Relaxed surfaces of PbSiO3 (P2/c)

Miller indices refer to the conventional cell with roughly a = 11.4 Å, b = 7.1 Å, c = 13.1 Å, beta = 120.0°. A slab's termination, or an adsorbate's site, needn't be the most stable one. Unless it was free, the lattice is the bulk crystal's, which may come from another functional.

A (10-2) slab (72 O, 24 Pb and 24 Si atoms), relaxed in r2SCAN with the first 56 atoms held:
120
Lattice="7.0587 0 0 0 19.6234 0 0 0 28.689" pbc="T T F"
Si 0.665 1.403 11.606
Si 6.393 11.215 11.606
O 6.541 2.475 11.693
O 1.843 8.064 11.705
O 0.517 12.287 11.693
O 5.216 17.876 11.705
Pb 3.957 1.396 12.536
O 3.895 3.692 12.494
Pb 3.102 11.207 12.536
O 3.164 13.504 12.494
Si 2.632 4.688 12.58
Si 4.427 14.499 12.58
Pb 6.232 4.441 12.764
Pb 0.827 14.252 12.764
O 1.52 1.165 12.979
O 3.137 6.19 13.042
O 5.539 10.977 12.979
O 3.922 16.001 13.042
Si 2.255 7.563 13.21
Si 4.804 17.375 13.21
O 1.475 4.162 13.581
O 5.584 13.974 13.581
Pb 5.688 8.097 13.693
Pb 1.371 17.909 13.693
O 3.214 8.69 13.877
O 3.845 18.502 13.877
O 0.927 7.318 14.089
O 6.131 17.129 14.089
O 6.131 3.11 14.6
O 0.927 12.922 14.6
O 3.845 1.738 14.812
O 3.214 11.55 14.812
Pb 1.371 2.331 14.996
Pb 5.688 12.143 14.996
O 5.584 6.266 15.108
O 1.475 16.077 15.108
Si 4.804 2.865 15.479
Si 2.255 12.677 15.479
O 3.922 4.238 15.647
O 3.137 14.05 15.647
O 5.539 9.263 15.71
O 1.52 19.075 15.71
Pb 0.827 5.987 15.924
Pb 6.232 15.799 15.924
Si 4.427 5.74 16.109
Si 2.632 15.552 16.109
O 3.164 6.736 16.194
Pb 3.102 9.032 16.153
O 3.895 16.547 16.194
Pb 3.957 18.844 16.153
O 5.216 2.364 16.984
O 0.517 7.953 16.996
O 1.843 12.175 16.984
O 6.541 17.765 16.996
Si 6.393 9.025 17.083
Si 0.665 18.836 17.083
Pb 0.097 6.756 8.186
Pb 6.961 16.567 8.186
O 0.644 1.744 8.267
O 6.415 11.556 8.267
O 3.258 0.932 8.475
O 3.801 10.744 8.475
O 2.178 6.175 8.764
O 4.88 15.987 8.764
Si 2.093 1.936 8.934
O 2.612 3.504 8.866
Si 4.965 11.748 8.934
O 4.446 13.316 8.866
Pb 5.943 2.701 9.074
O 0.173 4.604 9.143
Pb 3.625 8.618 9.056
Pb 1.116 12.513 9.074
O 6.885 14.415 9.143
Pb 3.433 18.429 9.056
O 1.523 9.004 9.252
O 5.536 18.816 9.252
Si 1.783 4.778 9.483
Si 5.276 14.59 9.483
O 6.701 7.411 10.221
O 0.358 17.223 10.221
O 1.874 1.72 10.567
Si 0.735 8.527 10.588
O 5.184 11.532 10.567
Si 6.324 18.338 10.588
O 1.957 4.846 11.098
O 5.102 14.658 11.098
O 0.002 9.795 11.262
O 7.057 19.606 11.262
O 7.057 0.633 17.427
O 0.002 10.445 17.427
O 5.102 5.582 17.591
O 1.957 15.394 17.591
Si 6.324 1.901 18.101
O 5.184 8.708 18.122
Si 0.735 11.713 18.101
O 1.874 18.52 18.122
O 0.358 3.017 18.468
O 6.701 12.829 18.468
Si 5.276 5.65 19.206
Si 1.783 15.462 19.206
O 5.536 1.424 19.437
O 1.523 11.235 19.437
O 6.885 5.824 19.546
O 0.173 15.636 19.546
Pb 3.433 1.81 19.633
Pb 1.116 7.727 19.615
Pb 3.625 11.622 19.633
Pb 5.943 17.538 19.615
O 4.446 6.924 19.823
Si 4.965 8.492 19.755
O 2.612 16.735 19.823
Si 2.093 18.303 19.755
O 4.88 4.253 19.925
O 2.178 14.065 19.925
O 3.801 9.496 20.214
O 3.258 19.308 20.214
O 6.415 8.684 20.422
O 0.644 18.496 20.422
Pb 6.961 3.672 20.503
Pb 0.097 13.484 20.503
